Relaxed structures from a DFT study of Ni at the Σ5 (310)[001] symmetric tilt grain boundary in fcc Cu

They can include metastable forms and reference structures, such as a clean host or a free molecule. Learned potentials proposed many of the starting structures, and made any amorphous part.

A periodic cell (Cu159Ni), relaxed in r2SCAN with the first 24 atoms held:
160
Lattice="7.1513 5.6536 0 -7.1513 5.6536 0 0 0 23.2678" pbc="T T T"
Cu 0.894 0.896 0
Cu -4.469 4.713 0
Cu -0.894 4.713 0
Cu 2.682 4.714 0
Cu -2.682 6.549 0
Cu 0.894 6.549 0
Cu 4.47 6.549 0
Cu -0.894 10.367 0
Cu -2.681 3.13 1.147
Cu 0.894 3.131 1.147
Cu -2.682 8.784 1.147
Cu 0.894 8.784 1.147
Cu -0.894 1.404 1.563
Cu -4.469 7.059 1.563
Cu -0.894 7.058 1.563
Cu 2.682 7.058 1.563
Cu -0.894 1.404 21.704
Cu -4.469 7.059 21.704
Cu -0.894 7.058 21.704
Cu 2.682 7.058 21.704
Cu -2.681 3.13 22.12
Cu 0.894 3.131 22.12
Cu -2.682 8.784 22.12
Cu 0.894 8.784 22.12
Cu -6.257 5.358 2.101
Cu -2.682 5.358 2.1
Cu 0.894 5.358 2.1
Cu 4.47 5.358 2.101
Cu -4.469 3.698 2.707
Cu -0.894 3.698 2.707
Cu 2.682 3.698 2.707
Cu -0.894 9.351 2.707
Cu 0.894 1.958 3.292
Cu -2.682 7.612 3.291
Cu 0.894 7.612 3.291
Cu 4.47 7.612 3.292
Cu -4.469 5.937 3.83
Cu -0.893 5.937 3.829
Cu 2.683 5.937 3.83
Cu 6.259 5.935 3.832
Cu -2.681 4.246 4.393
Cu 0.895 4.246 4.393
Cu 4.471 4.245 4.393
Cu 0.894 9.898 4.393
Cu -0.892 2.548 4.974
Cu 2.686 2.549 4.975
Cu -0.892 8.201 4.972
Cu 2.682 8.202 4.976
Cu 0.895 0.848 5.541
Cu -2.68 6.504 5.54
Cu 0.894 6.503 5.54
Cu 4.471 6.501 5.541
Cu -4.467 4.815 6.094
Cu -0.892 4.819 6.095
Cu 2.684 4.815 6.094
Cu -0.89 10.465 6.101
Cu -2.68 3.116 6.66
Cu 0.895 3.116 6.659
Cu -2.671 8.773 6.666
Cu 0.888 8.772 6.666
Cu -0.89 1.418 7.239
Cu -4.468 7.071 7.241
Cu -0.891 7.082 7.244
Cu 2.686 7.07 7.242
Cu -6.262 5.371 7.803
Cu -2.677 5.383 7.804
Cu 0.894 5.383 7.803
Cu 4.482 5.372 7.802
Cu -4.464 3.704 8.339
Cu -0.89 3.703 8.342
Cu 2.683 3.705 8.338
Ni -0.891 9.353 8.341
Cu 0.899 1.961 8.924
Cu -2.671 7.63 8.917
Cu 0.89 7.627 8.921
Cu 4.474 7.613 8.924
Cu 6.264 5.946 9.518
Cu -4.462 5.958 9.528
Cu -0.891 5.959 9.533
Cu 2.682 5.958 9.528
Cu -2.678 4.253 10.064
Cu 0.898 4.255 10.066
Cu 4.481 4.257 10.052
Cu 0.892 9.908 10.054
Cu -0.889 2.52 10.483
Cu 2.692 2.531 10.481
Cu -0.891 8.192 10.477
Cu 2.683 8.184 10.482
Cu 0.901 0.951 11.628
Cu -4.468 4.765 11.626
Cu -0.89 4.762 11.628
Cu 2.692 4.766 11.625
Cu -2.675 6.603 11.631
Cu 0.895 6.602 11.627
Cu 4.472 6.605 11.629
Cu -0.889 10.425 11.628
Cu -0.889 2.53 12.777
Cu 2.687 2.53 12.777
Cu -0.889 8.183 12.774
Cu 2.686 8.185 12.777
Cu -2.678 4.255 13.194
Cu 0.9 4.256 13.191
Cu 4.476 4.256 13.194
Cu 0.898 9.91 13.193
Cu -4.466 5.956 13.73
Cu -0.89 5.956 13.729
Cu 2.685 5.955 13.729
Cu 6.261 5.956 13.731
Cu 0.899 1.964 14.336
Cu -2.677 7.617 14.335
Cu 0.899 7.618 14.335
Cu 4.474 7.617 14.337
Cu -4.466 3.703 14.922
Cu -0.89 3.703 14.921
Cu 2.685 3.703 14.921
Cu -0.89 9.356 14.92
Cu -6.253 5.379 15.46
Cu -2.678 5.379 15.459
Cu 0.898 5.379 15.459
Cu 4.473 5.379 15.46
Cu -0.89 1.416 16.022
Cu -4.466 7.07 16.023
Cu -0.89 7.07 16.021
Cu 2.685 7.07 16.022
Cu -2.678 3.115 16.605
Cu 0.897 3.115 16.605
Cu -2.678 8.768 16.603
Cu 0.897 8.768 16.603
Cu -4.467 4.814 17.172
Cu -0.891 4.814 17.172
Cu 2.684 4.814 17.172
Cu -0.892 10.468 17.171
Cu 0.897 0.847 17.725
Cu -2.679 6.5 17.725
Cu 0.897 6.5 17.724
Cu 4.472 6.5 17.724
Cu -0.892 2.546 18.292
Cu 2.684 2.546 18.292
Cu -0.892 8.2 18.292
Cu 2.683 8.2 18.292
Cu -2.68 4.244 18.874
Cu 0.896 4.244 18.874
Cu 4.471 4.244 18.873
Cu 0.895 9.898 18.873
Cu -4.468 5.935 19.438
Cu -0.893 5.935 19.437
Cu 2.683 5.935 19.437
Cu 6.258 5.935 19.437
Cu 0.895 1.958 19.975
Cu -2.681 7.611 19.975
Cu 0.895 7.611 19.975
Cu 4.471 7.611 19.975
Cu -4.469 3.696 20.561
Cu -0.894 3.697 20.56
Cu 2.682 3.697 20.561
Cu -0.894 9.35 20.561
Cu -6.256 5.358 21.166
Cu -2.68 5.358 21.166
Cu 0.895 5.358 21.166
Cu 4.47 5.358 21.166

A periodic cell (Cu159Ni), relaxed in r2SCAN with the first 24 atoms held:
160
Lattice="7.1513 5.6536 0 -7.1513 5.6536 0 0 0 23.2678" pbc="T T T"
Cu 0.894 0.896 0
Cu -4.469 4.713 0
Cu -0.894 4.713 0
Cu 2.682 4.714 0
Cu -2.682 6.549 0
Cu 0.894 6.549 0
Cu 4.47 6.549 0
Cu -0.894 10.367 0
Cu -2.681 3.13 1.147
Cu 0.894 3.131 1.147
Cu -2.682 8.784 1.147
Cu 0.894 8.784 1.147
Cu -0.894 1.404 1.563
Cu -4.469 7.059 1.563
Cu -0.894 7.058 1.563
Cu 2.682 7.058 1.563
Cu -0.894 1.404 21.704
Cu -4.469 7.059 21.704
Cu -0.894 7.058 21.704
Cu 2.682 7.058 21.704
Cu -2.681 3.13 22.12
Cu 0.894 3.131 22.12
Cu -2.682 8.784 22.12
Cu 0.894 8.784 22.12
Cu -6.257 5.358 2.1
Cu -2.682 5.358 2.1
Cu 0.894 5.359 2.1
Cu 4.47 5.358 2.101
Cu -4.469 3.699 2.708
Cu -0.893 3.699 2.706
Cu 2.682 3.699 2.709
Cu -0.893 9.352 2.708
Cu 0.894 1.959 3.291
Cu -2.681 7.613 3.292
Cu 0.894 7.613 3.292
Cu 4.47 7.613 3.291
Cu -4.468 5.938 3.83
Cu -0.893 5.938 3.83
Cu 2.683 5.938 3.831
Cu 6.259 5.938 3.831
Cu -2.681 4.248 4.393
Cu 0.895 4.248 4.393
Cu 4.471 4.247 4.395
Cu 0.895 9.901 4.395
Cu 2.684 2.55 4.975
Cu -0.892 2.55 4.973
Cu -0.891 8.202 4.977
Cu 2.683 8.203 4.975
Cu 0.896 0.852 5.54
Cu -2.68 6.505 5.543
Cu 0.895 6.504 5.543
Cu 4.471 6.506 5.541
Cu -4.464 4.82 6.098
Cu -0.892 4.819 6.094
Cu 2.682 4.82 6.098
Cu -0.891 10.47 6.095
Cu -2.679 3.122 6.661
Cu 0.895 3.122 6.66
Cu -2.68 8.77 6.665
Cu 0.897 8.771 6.665
Cu -0.891 1.424 7.241
Cu -4.466 7.074 7.244
Cu 2.685 7.074 7.245
Cu -0.89 7.073 7.251
Cu -6.256 5.384 7.804
Cu -2.668 5.389 7.813
Cu 0.885 5.387 7.813
Cu 4.475 5.383 7.804
Cu -4.465 3.708 8.342
Cu -0.89 3.716 8.346
Cu 2.686 3.709 8.342
Cu -0.889 9.359 8.342
Cu 0.893 1.972 8.924
Cu -2.675 7.609 8.936
Cu 0.897 7.607 8.936
Cu 4.479 7.626 8.924
Cu -4.474 5.962 9.532
Ni -0.89 5.963 9.53
Cu 2.696 5.961 9.532
Cu 6.262 5.96 9.534
Cu -2.671 4.279 10.061
Cu 0.892 4.277 10.062
Cu 4.476 4.253 10.067
Cu 0.898 9.906 10.066
Cu -0.889 2.535 10.485
Cu 2.676 2.538 10.482
Cu -0.888 8.176 10.479
Cu 2.698 8.191 10.482
Cu 0.896 0.952 11.631
Cu -4.464 4.769 11.63
Cu -0.89 4.776 11.622
Cu 2.687 4.769 11.63
Cu -2.666 6.603 11.571
Cu 0.889 6.601 11.569
Cu 4.477 6.605 11.634
Cu -0.888 10.416 11.63
Cu -0.889 2.532 12.778
Cu 2.694 2.527 12.775
Cu -0.887 8.178 12.774
Cu 2.679 8.18 12.776
Cu -2.675 4.254 13.19
Cu 0.897 4.255 13.189
Cu 4.476 4.257 13.194
Cu 0.9 9.91 13.194
Cu -4.462 5.956 13.731
Cu -0.89 5.954 13.731
Cu 2.684 5.956 13.731
Cu 6.262 5.958 13.73
Cu 0.901 1.964 14.334
Cu -2.674 7.617 14.337
Cu 0.897 7.617 14.338
Cu 4.473 7.617 14.334
Cu -4.465 3.702 14.919
Cu -0.89 3.703 14.92
Cu 2.686 3.703 14.919
Cu -0.89 9.356 14.919
Cu -6.253 5.38 15.458
Cu -2.678 5.378 15.458
Cu 0.898 5.379 15.458
Cu 4.474 5.38 15.459
Cu -0.89 1.418 16.022
Cu -4.465 7.071 16.022
Cu -0.89 7.069 16.022
Cu 2.686 7.071 16.023
Cu -2.678 3.114 16.603
Cu 0.897 3.115 16.603
Cu -2.678 8.77 16.603
Cu 0.897 8.77 16.604
Cu -4.467 4.814 17.17
Cu -0.892 4.813 17.171
Cu 2.684 4.814 17.17
Cu -0.891 10.468 17.17
Cu 0.897 0.847 17.725
Cu -2.679 6.501 17.724
Cu 0.897 6.501 17.724
Cu 4.473 6.5 17.725
Cu -0.892 2.546 18.293
Cu 2.684 2.546 18.292
Cu -0.892 8.2 18.291
Cu 2.684 8.2 18.293
Cu -2.68 4.244 18.873
Cu 0.896 4.245 18.873
Cu 4.471 4.244 18.873
Cu 0.896 9.898 18.874
Cu -4.468 5.935 19.436
Cu -0.893 5.935 19.436
Cu 2.683 5.935 19.436
Cu 6.259 5.935 19.437
Cu 0.895 1.958 19.975
Cu -2.68 7.611 19.975
Cu 0.895 7.611 19.975
Cu 4.471 7.611 19.975
Cu -4.469 3.697 20.561
Cu -0.894 3.697 20.56
Cu 2.682 3.697 20.561
Cu -0.894 9.35 20.56
Cu -6.256 5.358 21.166
Cu -2.68 5.358 21.166
Cu 0.895 5.358 21.166
Cu 4.471 5.358 21.166

A periodic cell (Cu159Ni), relaxed in r2SCAN with the first 24 atoms held:
160
Lattice="7.1513 5.6536 0 -7.1513 5.6536 0 0 0 23.2678" pbc="T T T"
Cu 0.894 0.896 0
Cu -4.469 4.713 0
Cu -0.894 4.713 0
Cu 2.682 4.714 0
Cu -2.682 6.549 0
Cu 0.894 6.549 0
Cu 4.47 6.549 0
Cu -0.894 10.367 0
Cu -2.681 3.13 1.147
Cu 0.894 3.131 1.147
Cu -2.682 8.784 1.147
Cu 0.894 8.784 1.147
Cu -0.894 1.404 1.563
Cu -4.469 7.059 1.563
Cu -0.894 7.058 1.563
Cu 2.682 7.058 1.563
Cu -0.894 1.404 21.704
Cu -4.469 7.059 21.704
Cu -0.894 7.058 21.704
Cu 2.682 7.058 21.704
Cu -2.681 3.13 22.12
Cu 0.894 3.131 22.12
Cu -2.682 8.784 22.12
Cu 0.894 8.784 22.12
Cu -6.258 5.359 2.101
Cu -2.682 5.358 2.1
Cu 0.894 5.359 2.102
Cu 4.47 5.358 2.102
Cu -4.469 3.698 2.706
Cu -0.893 3.698 2.707
Cu 2.682 3.698 2.708
Cu -0.894 9.351 2.707
Cu 0.895 1.959 3.291
Cu -2.681 7.613 3.292
Cu 0.894 7.613 3.292
Cu 4.47 7.613 3.292
Cu -4.469 5.937 3.83
Cu -0.893 5.937 3.83
Cu 2.683 5.937 3.831
Cu 6.258 5.937 3.831
Cu -2.681 4.247 4.393
Cu 0.895 4.246 4.394
Cu 4.471 4.244 4.398
Cu 0.894 9.9 4.393
Cu -0.892 2.549 4.973
Cu 2.685 2.548 4.976
Cu -0.893 8.201 4.976
Cu 2.684 8.203 4.974
Cu 0.897 0.85 5.542
Cu -2.681 6.503 5.54
Cu 0.894 6.504 5.542
Cu 4.471 6.505 5.541
Cu -4.467 4.818 6.095
Cu -0.891 4.818 6.095
Cu 2.685 4.816 6.095
Cu -0.891 10.47 6.095
Cu -2.68 3.122 6.662
Cu 0.896 3.116 6.662
Cu -2.679 8.764 6.674
Cu 0.896 8.77 6.662
Cu -0.89 1.42 7.242
Cu -4.461 7.075 7.248
Cu -0.897 7.073 7.248
Cu 2.685 7.073 7.242
Cu -6.255 5.382 7.804
Cu -2.68 5.393 7.809
Cu 0.898 5.381 7.804
Cu 4.474 5.383 7.801
Cu -4.465 3.707 8.342
Cu -0.891 3.707 8.342
Cu 2.692 3.699 8.341
Cu -0.895 9.351 8.341
Cu 0.899 1.964 8.929
Ni -2.677 7.623 8.921
Cu 0.898 7.616 8.929
Cu 4.474 7.62 8.925
Cu -4.451 5.966 9.527
Cu -0.905 5.964 9.527
Cu 2.689 5.956 9.53
Cu 6.26 5.956 9.53
Cu 4.476 4.245 10.057
Cu -2.677 4.254 10.067
Cu 0.898 4.26 10.064
Cu 0.899 9.912 10.063
Cu -0.889 2.532 10.484
Cu 2.7 2.532 10.476
Cu -0.901 8.184 10.477
Cu 2.687 8.184 10.484
Cu 0.894 0.953 11.624
Cu -4.467 4.771 11.627
Cu -0.887 4.772 11.628
Cu 2.69 4.764 11.628
Cu -2.678 6.609 11.567
Cu 0.904 6.607 11.625
Cu 4.475 6.6 11.625
Cu -0.89 10.417 11.628
Cu -0.891 2.534 12.778
Cu 2.688 2.526 12.773
Cu -0.889 8.179 12.773
Cu 2.689 8.187 12.778
Cu -2.677 4.26 13.191
Cu 0.902 4.257 13.191
Cu 4.476 4.254 13.196
Cu 0.897 9.909 13.191
Cu -4.466 5.954 13.732
Cu -0.89 5.954 13.732
Cu 2.689 5.957 13.729
Cu 6.26 5.957 13.729
Cu 0.899 1.963 14.333
Cu -2.677 7.615 14.335
Cu 0.899 7.617 14.333
Cu 4.475 7.619 14.338
Cu -4.466 3.703 14.922
Cu -0.889 3.704 14.922
Cu 2.687 3.702 14.919
Cu -0.89 9.355 14.919
Cu -6.255 5.378 15.459
Cu -2.678 5.378 15.46
Cu 0.9 5.379 15.459
Cu 4.474 5.379 15.461
Cu -0.89 1.416 16.022
Cu -4.466 7.069 16.022
Cu -0.89 7.069 16.022
Cu 2.685 7.069 16.022
Cu -2.678 3.115 16.604
Cu 0.898 3.114 16.602
Cu -2.678 8.768 16.604
Cu 0.897 8.768 16.602
Cu -4.468 4.814 17.172
Cu -0.891 4.814 17.172
Cu 2.685 4.813 17.171
Cu -0.892 10.466 17.171
Cu 0.896 0.846 17.725
Cu -2.679 6.5 17.724
Cu 0.897 6.5 17.725
Cu 4.473 6.5 17.725
Cu -0.892 2.545 18.291
Cu 2.683 2.545 18.292
Cu -0.891 8.199 18.292
Cu 2.684 8.199 18.291
Cu -2.68 4.244 18.874
Cu 0.895 4.244 18.873
Cu 4.471 4.244 18.874
Cu 0.896 9.898 18.873
Cu -4.468 5.935 19.437
Cu -0.893 5.935 19.437
Cu 2.683 5.935 19.437
Cu 6.258 5.935 19.437
Cu 0.895 1.957 19.975
Cu -2.681 7.611 19.974
Cu 0.895 7.611 19.975
Cu 4.471 7.611 19.975
Cu -4.469 3.696 20.56
Cu -0.894 3.696 20.56
Cu 2.682 3.697 20.56
Cu -0.894 9.35 20.56
Cu -6.256 5.358 21.166
Cu -2.681 5.358 21.166
Cu 0.895 5.358 21.165
Cu 4.471 5.358 21.166

A periodic cell (Cu159Ni), relaxed in r2SCAN with the first 24 atoms held:
160
Lattice="7.1513 5.6536 0 -7.1513 5.6536 0 0 0 23.2678" pbc="T T T"
Cu 0.894 0.896 0
Cu -4.469 4.713 0
Cu -0.894 4.713 0
Cu 2.682 4.714 0
Cu -2.682 6.549 0
Cu 0.894 6.549 0
Cu 4.47 6.549 0
Cu -0.894 10.367 0
Cu -2.681 3.13 1.147
Cu 0.894 3.131 1.147
Cu -2.682 8.784 1.147
Cu 0.894 8.784 1.147
Cu -0.894 1.404 1.563
Cu -4.469 7.059 1.563
Cu -0.894 7.058 1.563
Cu 2.682 7.058 1.563
Cu -0.894 1.404 21.704
Cu -4.469 7.059 21.704
Cu -0.894 7.058 21.704
Cu 2.682 7.058 21.704
Cu -2.681 3.13 22.12
Cu 0.894 3.131 22.12
Cu -2.682 8.784 22.12
Cu 0.894 8.784 22.12
Cu -6.257 5.358 2.101
Cu -2.682 5.358 2.101
Cu 0.895 5.359 2.101
Cu 4.47 5.359 2.102
Cu -4.469 3.698 2.707
Cu -0.893 3.698 2.707
Cu 2.682 3.699 2.707
Cu -0.893 9.352 2.707
Cu 0.894 1.96 3.292
Cu -2.681 7.613 3.291
Cu 0.895 7.613 3.292
Cu 4.47 7.613 3.293
Cu -4.469 5.938 3.83
Cu -0.893 5.938 3.83
Cu 2.683 5.938 3.831
Cu 6.258 5.937 3.831
Cu -2.681 4.248 4.395
Cu 0.895 4.247 4.394
Cu 4.471 4.248 4.393
Cu 0.895 9.901 4.394
Cu -0.893 2.549 4.975
Cu 2.683 2.55 4.974
Cu -0.891 8.203 4.975
Cu 2.685 8.202 4.975
Cu 0.895 0.851 5.542
Cu -2.68 6.506 5.542
Cu 0.895 6.505 5.542
Cu 4.471 6.503 5.547
Cu -4.467 4.818 6.096
Cu -0.891 4.818 6.095
Cu 2.684 4.819 6.096
Cu -0.891 10.472 6.097
Cu -2.68 3.12 6.664
Cu 0.896 3.119 6.663
Cu -2.68 8.774 6.659
Cu 0.896 8.773 6.664
Cu -0.889 1.421 7.246
Cu -4.467 7.076 7.243
Cu -0.89 7.076 7.244
Cu 2.684 7.074 7.246
Cu -6.253 5.384 7.808
Cu -2.679 5.389 7.807
Cu 0.896 5.384 7.807
Cu 4.473 5.378 7.817
Cu -4.466 3.708 8.345
Cu -0.888 3.709 8.344
Cu 2.687 3.71 8.343
Cu -0.892 9.362 8.344
Cu 0.902 1.967 8.935
Cu -2.678 7.637 8.926
Cu 0.895 7.62 8.935
Cu 4.474 7.622 8.927
Cu -4.463 5.965 9.537
Cu -0.893 5.964 9.537
Cu 2.697 5.954 9.533
Cu 6.252 5.953 9.534
Ni 4.474 4.261 10.048
Cu -2.677 4.258 10.065
Cu 0.9 4.261 10.072
Cu 0.898 9.913 10.072
Cu -0.888 2.53 10.484
Cu 2.706 2.545 10.485
Cu -0.91 8.196 10.486
Cu 2.686 8.184 10.485
Cu 0.897 0.945 11.62
Cu -4.461 4.765 11.631
Cu -0.892 4.765 11.631
Cu 2.707 4.759 11.623
Cu -2.678 6.604 11.638
Cu 0.9 6.598 11.622
Cu 4.475 6.587 11.593
Cu -0.907 10.411 11.623
Cu -0.891 2.528 12.778
Cu 2.684 2.526 12.777
Cu -0.885 8.18 12.778
Cu 2.69 8.182 12.779
Cu 4.476 4.247 13.195
Cu -2.676 4.255 13.197
Cu 0.903 4.257 13.185
Cu 0.896 9.911 13.187
Cu -4.466 5.954 13.732
Cu -0.889 5.954 13.732
Cu 2.687 5.952 13.727
Cu 6.261 5.952 13.726
Cu 0.897 1.963 14.335
Cu -2.677 7.614 14.336
Cu 0.901 7.617 14.336
Cu 4.475 7.615 14.337
Cu -4.466 3.703 14.922
Cu -0.888 3.703 14.922
Cu 2.685 3.701 14.921
Cu -0.888 9.355 14.922
Cu -6.254 5.377 15.459
Cu -2.678 5.377 15.461
Cu 0.899 5.377 15.459
Cu 4.474 5.376 15.457
Cu -0.891 1.414 16.021
Cu -4.467 7.068 16.022
Cu -0.889 7.068 16.022
Cu 2.686 7.068 16.021
Cu -2.678 3.113 16.604
Cu 0.897 3.113 16.604
Cu -2.678 8.767 16.603
Cu 0.898 8.767 16.605
Cu -4.468 4.813 17.172
Cu -0.891 4.813 17.172
Cu 2.684 4.812 17.172
Cu -0.892 10.466 17.172
Cu 0.896 0.846 17.724
Cu -2.679 6.499 17.724
Cu 0.898 6.499 17.724
Cu 4.473 6.498 17.724
Cu -0.892 2.545 18.292
Cu 2.684 2.544 18.292
Cu -0.892 8.198 18.292
Cu 2.684 8.198 18.292
Cu -2.68 4.244 18.874
Cu 0.895 4.244 18.874
Cu 4.471 4.243 18.874
Cu 0.895 9.897 18.875
Cu -4.469 5.935 19.438
Cu -0.892 5.935 19.437
Cu 2.683 5.935 19.436
Cu 6.259 5.935 19.437
Cu 0.895 1.957 19.975
Cu -2.68 7.61 19.975
Cu 0.895 7.611 19.975
Cu 4.471 7.611 19.975
Cu -4.469 3.696 20.561
Cu -0.894 3.696 20.56
Cu 2.682 3.696 20.56
Cu -0.894 9.35 20.56
Cu -6.256 5.358 21.166
Cu -2.68 5.358 21.166
Cu 0.895 5.358 21.166
Cu 4.471 5.358 21.165

A periodic cell (Cu159Ni), relaxed in r2SCAN with the first 24 atoms held:
160
Lattice="7.1513 5.6536 0 -7.1513 5.6536 0 0 0 23.2678" pbc="T T T"
Cu 0.894 0.896 0
Cu -4.469 4.713 0
Cu -0.894 4.713 0
Cu 2.682 4.714 0
Cu -2.682 6.549 0
Cu 0.894 6.549 0
Cu 4.47 6.549 0
Cu -0.894 10.367 0
Cu -2.681 3.13 1.147
Cu 0.894 3.131 1.147
Cu -2.682 8.784 1.147
Cu 0.894 8.784 1.147
Cu -0.894 1.404 1.563
Cu -4.469 7.059 1.563
Cu -0.894 7.058 1.563
Cu 2.682 7.058 1.563
Cu -0.894 1.404 21.704
Cu -4.469 7.059 21.704
Cu -0.894 7.058 21.704
Cu 2.682 7.058 21.704
Cu -2.681 3.13 22.12
Cu 0.894 3.131 22.12
Cu -2.682 8.784 22.12
Cu 0.894 8.784 22.12
Cu -6.257 5.358 2.1
Cu -2.682 5.358 2.101
Cu 0.894 5.358 2.101
Cu 4.47 5.358 2.101
Cu -4.469 3.698 2.707
Cu -0.893 3.698 2.708
Cu 2.682 3.698 2.707
Cu -0.893 9.351 2.707
Cu 0.894 1.958 3.292
Cu -2.682 7.612 3.291
Cu 0.895 7.612 3.291
Cu 4.47 7.611 3.292
Cu -4.469 5.936 3.831
Cu -0.893 5.936 3.83
Cu 2.684 5.936 3.831
Cu 6.259 5.936 3.832
Cu -2.681 4.246 4.393
Cu 0.895 4.246 4.393
Cu 4.471 4.245 4.393
Cu 0.895 9.899 4.393
Cu -0.891 2.547 4.976
Cu 2.683 2.548 4.976
Cu -0.892 8.201 4.974
Cu 2.684 8.202 4.976
Cu 0.895 0.849 5.543
Cu -2.681 6.504 5.54
Cu 0.896 6.504 5.54
Cu 4.472 6.502 5.543
Cu -4.468 4.816 6.098
Cu -0.891 4.818 6.094
Cu 2.686 4.816 6.097
Cu -0.891 10.468 6.098
Cu -2.678 3.118 6.662
Cu 0.895 3.118 6.662
Cu -2.68 8.771 6.663
Cu 0.896 8.771 6.664
Cu -0.89 1.414 7.248
Cu -4.467 7.074 7.245
Cu -0.89 7.077 7.245
Cu 2.685 7.074 7.245
Cu -6.256 5.38 7.811
Cu -2.677 5.386 7.803
Cu 0.896 5.386 7.803
Cu 4.474 5.38 7.811
Cu -4.464 3.707 8.347
Cu -0.89 3.706 8.341
Cu 2.685 3.707 8.347
Cu -0.891 9.363 8.35
Cu 0.894 1.964 8.927
Cu -2.679 7.624 8.933
Cu 0.899 7.625 8.934
Cu 4.477 7.618 8.925
Cu -4.462 5.959 9.533
Cu -0.89 5.965 9.533
Cu 2.683 5.959 9.533
Cu 6.262 5.954 9.559
Cu -2.672 4.261 10.063
Cu 0.893 4.26 10.063
Cu 4.472 4.262 10.086
Cu 0.9 9.914 10.085
Cu -0.89 2.533 10.487
Cu 2.676 2.528 10.488
Cu -0.891 8.194 10.49
Cu 2.699 8.182 10.488
Cu 0.872 0.915 11.63
Cu -4.451 4.767 11.632
Cu -0.889 4.771 11.632
Cu 2.673 4.767 11.632
Cu -2.677 6.609 11.634
Cu 0.898 6.608 11.633
Cu 4.502 6.568 11.636
Ni -0.888 10.391 11.632
Cu -0.889 2.534 12.78
Cu 2.674 2.529 12.78
Cu -0.888 8.195 12.778
Cu 2.699 8.183 12.78
Cu -2.671 4.261 13.201
Cu 0.894 4.26 13.201
Cu 4.473 4.26 13.178
Cu 0.901 9.915 13.178
Cu -4.464 5.958 13.732
Cu -0.889 5.965 13.732
Cu 2.682 5.958 13.732
Cu 6.26 5.952 13.707
Cu 0.894 1.964 14.34
Cu -2.678 7.625 14.331
Cu 0.9 7.626 14.333
Cu 4.478 7.619 14.34
Cu -4.464 3.707 14.92
Cu -0.89 3.707 14.925
Cu 2.684 3.707 14.92
Cu -0.89 9.363 14.917
Cu -6.255 5.379 15.454
Cu -2.677 5.386 15.462
Cu 0.896 5.386 15.462
Cu 4.474 5.379 15.454
Cu -0.891 1.414 16.019
Cu -4.467 7.074 16.021
Cu -0.89 7.077 16.021
Cu 2.686 7.074 16.022
Cu -2.677 3.119 16.605
Cu 0.895 3.119 16.605
Cu -2.679 8.771 16.602
Cu 0.897 8.771 16.603
Cu -4.468 4.817 17.17
Cu -0.892 4.819 17.173
Cu 2.685 4.816 17.17
Cu -0.892 10.468 17.17
Cu 0.896 0.848 17.722
Cu -2.679 6.504 17.725
Cu 0.897 6.504 17.725
Cu 4.473 6.502 17.722
Cu -0.892 2.547 18.292
Cu 2.683 2.548 18.291
Cu -0.892 8.201 18.293
Cu 2.684 8.202 18.292
Cu -2.681 4.246 18.874
Cu 0.896 4.246 18.874
Cu 4.471 4.245 18.873
Cu 0.895 9.899 18.873
Cu -4.469 5.936 19.436
Cu -0.893 5.937 19.437
Cu 2.684 5.936 19.436
Cu 6.259 5.936 19.435
Cu 0.895 1.958 19.975
Cu -2.681 7.612 19.975
Cu 0.896 7.613 19.975
Cu 4.471 7.612 19.974
Cu -4.469 3.697 20.561
Cu -0.894 3.697 20.56
Cu 2.682 3.697 20.56
Cu -0.894 9.351 20.561
Cu -6.256 5.358 21.166
Cu -2.681 5.359 21.166
Cu 0.896 5.359 21.166
Cu 4.471 5.358 21.166
